Relaxed surfaces of TeCa3O6 (R-3)

Miller indices refer to the conventional cell with roughly a = 9.4 Å, c = 11.1 Å. A slab's termination, or an adsorbate's site, needn't be the most stable one. Unless it was free, the lattice is the bulk crystal's, which may come from another functional.

A (11-20) slab (18 Ca, 36 O and 6 Te atoms), relaxed in r2SCAN with the first 23 atoms held:
60
Lattice="6.555 0 0 -0.3457 9.1405 0 0 0 29.0289" pbc="T T F"
O 2.534 8.138 12.127
O 5.91 3.496 12.206
Ca 3.543 3.713 12.299
O 2.809 1.591 12.732
Ca 0.338 1.437 12.847
O 6.018 6.213 12.789
O 5.123 0.019 13.137
O 1.665 4.717 13.159
Te 3.277 0 13.742
Te -0.173 4.57 13.742
O 4.545 4.423 14.326
O 1.087 9.121 14.347
Ca 5.871 7.703 14.638
O 0.191 2.928 14.695
O 3.4 7.549 14.752
Ca 2.666 5.427 15.185
O 0.299 5.645 15.279
O 3.676 1.002 15.357
Ca 1.556 1.729 16.1
Ca 4.826 2.842 16.081
O 2.706 3.568 16.823
O 5.737 8.066 16.902
Ca 3.37 8.283 16.995
O 5.702 7.922 7.502
Ca 3.449 8.132 7.712
O 2.637 5.981 7.907
O 6.179 1.521 8.105
Ca 0.207 6.054 8.133
O 4.953 4.711 8.533
O 1.563 8.988 8.525
Te -0.309 9.071 8.963
Te 3.198 4.713 9.194
O 1.328 4.487 9.561
O 4.365 8.902 9.628
Ca 6.078 2.993 9.773
O 3.57 3.019 9.991
O -0.019 7.387 9.988
Ca 2.826 0.816 10.435
O 0.495 0.968 10.589
O 3.464 5.666 10.771
Ca 4.7 7.502 11.414
Ca 1.335 6.353 11.458
O 6.219 1.668 17.453
Ca 0.159 5.978 17.537
O 2.608 6.139 17.466
O 4.98 4.546 17.788
O 1.842 0.142 17.869
Te 0 0.025 18.423
Te 3.146 4.533 18.467
O 4.357 9.06 18.959
O 1.286 4.539 19.147
Ca 6.005 3.064 19.292
O 3.64 2.959 19.434
O -0.017 7.488 19.385
Ca 2.751 0.901 19.939
O 0.407 1.077 19.969
O 3.661 5.66 19.953
Ca 1.654 6.532 20.506
Ca 4.593 7.57 20.642
O 2.675 8.244 21.229

A (31-42) slab (30 Ca, 60 O and 10 Te atoms), relaxed in r2SCAN:
100
Lattice="6.555 0 0 -0.6914 20.5523 0 0 0 24.9703" pbc="T T F"
Ca 3.45 3.813 7.933
Ca 2.358 8.213 7.929
O 4.714 12.582 7.933
O 2.383 14.008 7.945
O 1.622 2.388 7.963
O 5.768 3.683 8.082
O 0.328 8.667 8.105
Ca -0.044 13.984 8.242
O 2.844 18.33 8.29
O 0.19 0.111 8.386
O 2.716 5.914 8.415
O 3.304 10.418 8.371
Te 6.407 1.953 8.509
Ca 5.865 10.511 8.455
Te 2.946 12.308 8.534
O 5.483 15.958 8.54
Ca 3.158 16.245 8.642
O 4.538 1.519 8.722
O 1.071 11.947 8.764
Ca 0.905 18.829 9.033
Ca 4.068 19.7 9.396
Ca 2.657 1.804 10.037
O 1.198 16.545 9.956
O 4.816 6.372 10.133
Ca 0.007 7.748 10.11
O 2.498 7.9 10.201
O 0.296 2.257 10.303
O 3.405 4.07 10.319
Te 2.97 6.011 10.323
O 5.567 18.124 10.285
O 3.195 12.389 10.381
Te 5.91 16.226 10.387
Ca 5.883 4.391 10.484
O -0.293 14.289 10.509
O 5.551 9.898 10.621
O 1.975 20.129 10.605
O 1.11 5.723 10.772
Ca 3.206 9.93 10.822
O 4.066 15.839 10.844
Ca 1.057 12.718 11.405
Ca 4.401 13.736 11.845
O 4.93 0.079 11.921
O 1.33 10.468 12.045
Ca 2.18 16.388 12.073
O 2.611 1.648 12.31
O 3.231 6.015 12.26
O -0.2 16.44 12.27
Ca 0.123 1.456 12.441
O -0.163 8.16 12.49
Te 6.036 10.05 12.485
O 5.681 11.939 12.48
Ca 5.394 18.644 12.529
Te 2.413 20.326 12.485
O 5.717 3.66 12.701
O 2.287 14.085 12.711
O 2.907 18.452 12.66
Ca 3.338 3.712 12.898
O 4.188 9.632 12.926
O 0.588 20.021 13.05
Ca 1.117 6.363 13.125
Ca 4.461 7.382 13.565
O 1.452 4.261 14.126
Ca 2.312 10.17 14.149
O 4.408 14.376 14.198
O -0.033 10.202 14.35
O 2.852 20.523 14.366
O 5.811 5.811 14.461
Ca -0.365 15.709 14.486
Te 6.163 3.874 14.584
O 2.323 7.711 14.59
Te 2.548 14.089 14.647
O -0.049 1.976 14.686
O 2.112 16.03 14.651
O 5.222 17.843 14.667
O 3.02 12.2 14.769
O 0.702 13.727 14.837
Ca 5.511 12.352 14.86
Ca 2.86 18.296 14.934
O 4.32 3.555 15.015
Ca 1.45 0.399 15.575
Ca 4.612 1.271 15.938
O 4.447 8.153 16.207
O 0.98 18.581 16.248
Ca 2.36 3.855 16.328
O 0.035 4.141 16.43
Te 2.572 7.792 16.436
Ca 6.207 9.588 16.515
Te 5.666 18.147 16.462
O 2.213 9.681 16.599
O 2.801 14.186 16.556
O 5.328 19.989 16.585
O 2.673 1.77 16.68
Ca 5.562 6.116 16.729
O 5.19 11.433 16.866
O -0.251 16.417 16.888
O 3.135 6.092 17.025
O 0.803 7.518 17.037
Ca 3.16 11.887 17.041
Ca 2.068 16.287 17.037
O 3.896 17.711 17.008

A (01-12) slab (18 Ca, 36 O and 6 Te atoms), relaxed in r2SCAN:
60
Lattice="6.555 0 0 0 9.3915 0 0 0 27.6177" pbc="T T F"
O 6.484 8.379 7.649
O 3.525 3.693 7.67
Ca 4.713 7.068 7.829
Ca 5.876 3.66 7.968
O 5.637 1.572 8.206
O 2.641 6.32 8.282
Ca 3.35 1.54 8.481
O 4.288 8.861 9.113
Te 6.193 0.023 9.179
O 1.129 4.079 9.189
Te 2.978 4.705 9.223
O 1.474 0.628 9.349
O 4.894 5.266 9.274
Ca 2.416 7.963 10.069
O 3.348 3.086 10.258
O 0.08 7.87 10.319
Ca 0.071 5.605 10.719
O 2.504 5.685 10.836
O 5.848 0.964 10.861
Ca 1.211 2.324 10.995
Ca 4.494 2.348 12.099
O 6.404 3.744 12.165
O 3.208 8.387 12.209
Ca 5.688 8.511 12.349
O 5.571 6.236 12.74
O 2.365 1.622 12.814
Ca 3.209 6.145 12.952
O 4.2 4.112 13.671
Te 2.759 0 13.809
O 4.607 0.598 13.829
Te 6.036 4.696 13.809
O 0.911 8.793 13.788
O 1.318 5.28 13.947
Ca 2.309 3.247 14.666
O 3.153 7.77 14.804
O 6.502 3.156 14.878
Ca 6.385 0.881 15.269
O 2.31 1.004 15.408
O 5.668 5.648 15.453
Ca 1.024 7.044 15.519
Ca 4.307 7.067 16.623
O 3.014 3.707 16.782
O 6.225 8.428 16.757
Ca 5.447 3.787 16.899
O 5.438 1.521 17.299
O 2.169 6.306 17.36
Ca 3.102 1.428 17.549
O 0.624 4.125 18.343
O 4.043 8.764 18.268
Te 2.539 4.687 18.395
O 4.389 5.313 18.429
Te 5.88 9.369 18.438
O 1.23 0.53 18.505
Ca 2.168 7.851 19.136
O 2.877 3.072 19.336
O 6.436 7.82 19.411
Ca 6.197 5.732 19.649
Ca 0.805 2.323 19.788
O 1.993 5.698 19.948
O 5.589 1.013 19.969

A (21-34) slab (30 Ca, 60 O and 10 Te atoms), relaxed in r2SCAN:
100
Lattice="6.555 0 0 0.3457 20.8891 0 0 0 24.2846" pbc="T T F"
O 5.842 12.507 7.636
Ca 0.375 6.555 7.704
O 4.468 10.323 7.709
Ca 4.812 2.733 7.767
O 1.558 20.518 7.77
O 2.682 1.968 7.907
O 2.429 6.936 7.893
Ca 3.46 12.469 7.955
O 6.401 4.365 8.073
O 0.19 8.927 8.108
O 6.424 16.831 8.088
Ca 2.645 9.045 8.219
Te 6.237 10.767 8.193
O 4.776 0.554 8.283
O 1.556 11.172 8.253
O 3.632 14.632 8.251
Te 2.92 0.119 8.362
Ca 6.098 14.781 8.391
O 3.699 19.194 8.428
Ca 1.554 18.072 8.47
Ca 4.968 17.657 9.489
O 4.257 4.017 9.626
Ca 6.527 0.261 9.658
O 5.677 6.353 9.697
Ca 3.273 6.176 9.759
O 1.303 14.236 9.833
O 2.772 16.701 9.895
Te 6.11 4.475 9.974
O 2.405 0.464 10.134
O 6.068 10.803 10.054
Te 3.151 14.829 10.094
O 6.53 2.595 10.191
Ca 2.381 2.803 10.212
O 3.419 8.567 10.276
O 3.53 12.871 10.27
O 6.862 18.927 10.278
O 1.4 4.929 10.351
Ca 5.82 8.457 10.477
O 4.992 15.271 10.451
Ca 1.43 12.047 10.734
Ca 4.659 11.568 11.743
O 4.568 18.651 11.685
O 5.564 0.083 11.799
O 1.075 8.166 11.814
Ca 6.77 15.068 11.82
O 5.804 4.599 11.877
O 2.663 15.005 11.971
Te 2.932 8.667 12.142
O 2.552 10.561 12.052
Ca 2.654 17.469 12.11
Te 6.382 19.112 12.142
O 3.311 6.774 12.233
Ca 3.555 20.754 12.174
O 3.201 2.33 12.313
O 6.615 12.735 12.407
Ca 5.648 2.267 12.465
Ca 1.205 5.767 12.541
O 4.788 9.169 12.471
O 0.3 17.252 12.486
O 1.641 19.573 12.599
Ca 4.434 5.288 13.551
O 0.871 2.064 13.834
Ca 6.599 8.878 13.808
O 4.464 12.406 13.934
O 2.334 4.463 14.015
O 2.445 8.767 14.008
O 5.902 19.296 14.006
Ca 3.482 14.531 14.072
O 5.888 14.74 14.094
Te 2.713 2.506 14.191
O 6.351 6.532 14.231
O 3.459 16.871 14.15
Te 6.309 12.86 14.31
O 3.091 0.634 14.389
O 4.561 3.099 14.451
Ca 2.591 11.159 14.526
O 0.186 10.981 14.587
Ca 5.891 17.074 14.626
O 1.606 13.318 14.659
Ca 1.241 20.567 14.796
Ca 4.655 20.151 15.815
Ca 6.32 2.554 15.894
Te 2.943 17.216 15.923
O 2.511 19.03 15.856
O 2.231 2.703 16.033
O 4.307 6.163 16.032
O 1.088 16.781 16.002
Te 6.181 6.568 16.092
Ca 3.219 8.29 16.066
O 5.994 0.504 16.197
O 5.674 8.407 16.177
O 6.018 12.969 16.212
Ca 2.403 4.865 16.33
O 3.435 10.398 16.391
O 3.181 15.367 16.377
Ca 1.051 14.602 16.518
O 4.651 17.706 16.515
O 6.576 4.828 16.648
O 1.395 7.011 16.575
Ca 5.488 10.78 16.58

A (10-14) slab (24 Ca, 48 O and 8 Te atoms), relaxed in r2SCAN:
80
Lattice="9.3915 0 0 0 11.4529 0 0 0 25.8357" pbc="T T F"
O 0.653 0.927 7.578
Ca 8.678 10.673 7.621
O 8.085 8.418 7.848
O 7.723 2.582 8.111
O 4.104 1.082 8.215
O 1.046 9.395 8.372
O 0.976 3.608 8.499
Ca 2.494 11.206 8.651
Ca 3.129 2.887 8.864
Te 9.352 2.056 8.972
Te 9.384 7.993 9.092
Ca 6.011 1.222 9.171
Ca 7.192 4.428 9.306
O 8.295 0.442 9.528
O 8.502 6.355 9.587
O 5.293 3.223 9.943
O 1.569 7.247 9.876
O 1.512 1.471 10.014
Ca 3.833 7.062 10.25
O 5.3 8.791 10.206
Ca 0.919 4.984 10.392
O 8.727 3.16 10.511
O 3.194 4.78 10.464
O 8.822 8.872 10.651
O 5.682 5.699 10.773
O 3.069 10.412 10.763
O 5.704 0 11.113
Ca 7.015 7.47 11.254
Te 4.709 4.175 11.499
Ca 7.924 10.855 11.505
Te 4.708 9.886 11.66
Ca 1.475 8.978 11.81
Ca 2.324 0.816 11.987
O 3.726 2.655 12.193
O 3.672 8.308 12.243
O 6.233 3.591 12.543
O 6.32 9.316 12.592
Ca 8.515 3.168 12.749
O 0.612 5.032 12.675
O 0.563 10.813 12.787
O 4.133 5.183 13.049
Ca 5.573 1.376 13.086
O 7.767 6.68 13.243
O 4.083 10.964 13.161
O 7.854 0.953 13.292
O 0.969 1.889 13.643
O 1.023 7.688 13.593
Ca 2.372 3.727 13.848
Ca 3.221 7.018 14.026
Te 9.38 6.11 14.175
Te 9.378 0.368 14.336
Ca 6.163 5.141 14.33
Ca 7.072 8.526 14.582
O 8.384 4.543 14.723
O 1.627 5.584 15.072
O 8.405 10.297 15.063
O 5.266 7.124 15.185
O 5.36 1.383 15.325
Ca 3.777 11.012 15.444
O 1.502 11.216 15.372
O 8.788 7.205 15.629
Ca 0.863 8.934 15.586
O 3.184 3.072 15.822
O 8.794 1.32 15.893
O 3.127 8.749 15.959
O 5.585 9.641 16.248
O 5.792 4.101 16.307
Ca 6.896 0.115 16.53
Ca 8.076 3.321 16.665
Te 4.703 8.003 16.744
Te 4.735 2.487 16.864
Ca 1.566 1.656 16.972
Ca 2.202 4.79 17.185
O 3.72 0.936 17.337
O 3.65 6.601 17.464
O 0.592 3.461 17.621
O 6.365 1.961 17.724
O 6.002 7.578 17.988
Ca 5.41 5.323 18.215
O 4.043 3.617 18.258

A (11-20) slab (18 Ca, 36 O and 6 Te atoms), relaxed in r2SCAN:
60
Lattice="6.555 0 0 -0.3457 9.1405 0 0 0 29.0884" pbc="T T F"
Ca 1.491 1.911 7.838
O 2.601 3.572 8.318
O 5.764 8.054 8.315
Ca 3.486 8.054 8.665
O 6.18 1.615 8.886
O 2.512 6.19 8.89
Ca 0.199 6.042 9.011
O 1.928 0.162 9.163
O 4.92 4.81 9.327
Te 3.086 4.601 9.835
Te -0.31 9.138 9.834
O 1.231 4.558 10.495
O 4.416 8.972 10.487
Ca 5.968 3.172 10.669
O 0.086 7.525 10.803
O 3.584 3.013 10.866
Ca 2.883 0.894 11.31
O 0.542 1.093 11.331
O 3.46 5.605 11.488
Ca 1.39 6.289 12.233
Ca 4.665 7.391 12.226
O 2.545 8.154 12.922
O 5.913 3.511 12.989
Ca 3.542 3.739 13.089
O 2.818 1.601 13.541
Ca 0.338 1.446 13.617
O 6.03 6.227 13.613
O 5.13 0.019 13.951
O 1.666 4.712 13.977
Te 3.277 0 14.544
Te -0.173 4.57 14.544
O 4.544 4.429 15.112
O 1.079 9.122 15.138
O 0.18 2.913 15.476
O 3.391 7.54 15.548
Ca 5.872 7.695 15.471
Ca 2.667 5.402 15.999
O 0.297 5.63 16.099
O 3.665 0.986 16.167
Ca 1.545 1.75 16.862
Ca 4.819 2.852 16.856
O 2.75 3.536 17.6
O 5.668 8.047 17.758
Ca 3.326 8.246 17.779
O 2.625 6.127 18.223
O 6.123 1.615 18.286
Ca 0.242 5.968 18.42
O 1.793 0.168 18.601
O 4.978 4.582 18.594
Te 6.519 0.002 19.255
Te 3.124 4.54 19.253
O 1.289 4.33 19.761
O 4.281 8.979 19.925
Ca 6.01 3.099 20.077
O 3.697 2.95 20.199
O 0.03 7.526 20.203
Ca 2.723 1.087 20.423
O 0.445 1.087 20.773
O 3.608 5.569 20.771
Ca 4.719 7.229 21.25

A (12-32) slab (24 Ca, 48 O and 8 Te atoms), relaxed in r2SCAN:
80
Lattice="9.1471 0 0 -0.2477 11.4502 0 0 0 26.7679" pbc="T T F"
O 4.223 2.751 7.553
Ca 3.604 0.68 7.925
O 2.651 9.934 8.467
O 8.417 2.291 8.612
Ca 7.092 3.946 8.588
O 5.064 10.848 8.813
O 5.111 5.027 8.911
O 2.387 4.381 9.032
Te 4.054 3.482 9.283
Ca 7.133 0.733 9.378
Ca 1.481 6.244 9.475
Te 4.092 9.36 9.489
O 5.646 8.333 9.643
O 2.961 1.871 9.753
O 5.691 2.52 9.776
Ca 0.801 2.951 9.974
O 8.584 5.039 10.03
O 3.113 7.737 9.96
O 8.388 10.657 10.302
Ca 7.714 8.524 10.585
Ca 4.905 6.315 10.754
O 4.075 4.08 11.184
O 3.783 10.039 11.217
O 0.397 7.123 11.317
Ca 2.592 0.424 11.398
O 0.54 1.383 11.681
O 6.957 6.634 11.715
O 6.984 0.728 11.803
Te 8.531 5.526 11.921
Ca 5.729 2.628 12.036
Ca 2.162 8.383 12.049
Te 8.402 11.263 12.109
O 0.991 4.501 12.182
O 0.925 10.306 12.421
O 7.522 3.986 12.504
O 7.354 9.676 12.565
O 3.777 6.801 12.807
Ca 5.274 10.769 12.918
O 3.981 1.076 12.994
Ca 3.087 4.505 13.168
Ca 0.248 2.677 13.6
O 8.501 6.105 13.774
Ca 6.961 7.863 13.849
O 8.705 0.38 13.961
O 4.88 8.955 14.203
O 4.96 3.196 14.264
O 2.163 8.326 14.347
O 2.344 2.681 14.586
Ca 6.753 4.553 14.732
Te 3.832 7.369 14.659
Ca 0.925 10.248 14.719
Te 3.951 1.655 14.847
O 5.497 6.453 14.965
O 5.525 0.548 15.053
O 2.795 5.799 15.086
Ca 0.743 6.757 15.369
O 2.938 0.058 15.451
O 8.407 3.101 15.584
O 8.452 8.593 15.551
Ca 7.577 0.866 16.014
Ca 4.52 10.108 16.183
O 3.846 7.975 16.466
O 3.898 2.143 16.737
Ca 2.534 4.23 16.794
O -0.026 10.894 16.808
O 6.791 4.662 16.992
O 0.374 5.311 17.015
O 6.588 10.298 17.125
Ca 1.854 0.938 17.293
Te 8.142 9.271 17.279
Ca 5.349 6.449 17.39
Te 8.428 3.7 17.485
O 0.948 2.801 17.736
O 7.37 2.154 17.857
O 7.17 7.783 17.955
Ca 5.39 3.235 18.18
O 4.065 4.89 18.156
O 0.436 8.697 18.3
Ca 8.878 6.502 18.843
O 8.259 4.431 19.215

A (12-35) slab (36 Ca, 72 O and 12 Te atoms), relaxed in r2SCAN with the first 47 atoms held:
120
Lattice="6.555 0 0 0.1729 23.9195 0 0 0 26.9932" pbc="T T F"
Ca 3.37 18.271 11.391
Ca 4.48 0.025 11.607
O 3.33 10.305 11.734
O 4.372 16.146 11.7
O 6.4 1.368 11.956
O 5.845 8.094 11.956
Te 6.209 16.691 11.956
O 1.492 17.235 12.212
O 2.534 23.077 12.178
Ca 1.211 9.437 12.305
Ca 2.494 15.11 12.522
Ca 6.547 12.686 12.641
O 0.127 14.977 12.718
O 1.087 20.71 12.719
O 2.463 12.769 12.814
O 3.228 5.912 12.893
Te 2.932 21.3 12.854
O 5.564 3.703 12.989
O 4.777 21.89 12.988
Ca 5.698 5.994 13.066
Ca 3.197 3.57 13.185
Ca 4.48 9.243 13.402
O 4.199 1.445 13.495
O 3.33 19.523 13.529
Te 6.036 1.99 13.751
O 6.4 10.587 13.751
O 5.845 17.312 13.751
O 1.319 2.534 14.007
O 2.361 8.376 13.973
Ca 1.211 18.656 14.1
Ca 2.321 0.409 14.316
Ca 6.547 21.904 14.435
O 6.509 0.276 14.512
O 0.914 6.009 14.513
Te 2.759 6.599 14.648
O 2.463 21.987 14.608
O 3.228 15.13 14.688
O 4.604 7.189 14.782
O 5.564 12.922 14.784
Ca 5.698 15.213 14.86
Ca 3.197 12.788 14.98
Ca 4.48 18.462 15.196
O 3.157 4.822 15.323
O 4.199 10.663 15.289
O 5.673 2.611 15.545
Te 6.036 11.208 15.545
O 6.4 19.805 15.545
O 3.546 2.124 7.474
O 5.847 23.799 7.489
Ca 5.874 2.041 7.814
Ca 3.482 23.813 7.8
O 4.493 21.682 8.094
Ca 4.726 5.46 8.369
O 6.458 6.804 8.406
Te 6.289 22.192 8.433
O 1.612 22.648 8.388
O 2.645 4.582 8.592
O 0.253 20.413 8.946
O 1.144 2.175 9.044
Ca 2.712 20.548 9.004
Te 2.987 2.832 9.205
O 3.489 11.406 9.316
Ca 0.506 18.053 9.25
O 2.572 18.429 9.306
O 4.904 3.347 9.375
O 5.615 9.21 9.463
Ca 5.834 11.301 9.607
Ca 3.329 9.126 9.71
O 3.377 0.996 9.852
O 4.268 6.966 9.942
Te 6.179 7.506 10.126
Ca 4.652 14.687 10.056
O 6.487 16.057 10.144
O 6.096 22.791 10.193
O 1.466 8.05 10.382
O 2.611 13.878 10.409
Ca 1.255 0.261 10.594
Ca 2.417 5.916 10.76
Ca 0.058 3.473 10.915
O 0.068 5.747 10.898
O 1.099 11.5 10.858
O 2.504 3.432 10.974
Te 2.939 12.103 11.042
O 3.435 20.662 11.097
O 4.854 12.68 11.154
O 5.767 18.417 11.179
Ca 5.862 20.656 11.338
O 1.381 11.758 15.719
O 2.364 17.583 15.74
Ca 0.969 4.075 15.977
Ca 2.309 9.533 16.012
O 6.588 9.492 16.186
O 3.157 0.317 16.346
Ca 6.371 7.192 16.293
O 0.837 15.26 16.327
O 2.28 7.295 16.366
Te 2.749 15.798 16.471
O 4.6 16.426 16.605
O 5.664 22.153 16.578
Ca 5.573 0.608 16.711
Ca 3.321 21.957 16.833
Ca 4.341 3.897 17.045
O 6.037 5.212 17.148
O 3.081 14.049 17.093
O 4.248 19.833 17.1
O 5.773 11.941 17.26
O 2.186 2.822 17.427
Ca 1.01 13.164 17.421
Te 6.093 20.413 17.395
O 1.427 20.955 17.6
Ca 2.372 18.788 17.821
Ca 6.407 16.589 17.918
Te 2.63 1.093 17.978
O 6.643 18.692 18.024
O 0.776 0.647 18.084
O 2.211 16.527 18.176
O 4.349 1.728 18.372
O 3.043 23.355 18.892
O 5.76 21.128 19.085
Ca 0.886 22.592 19.191
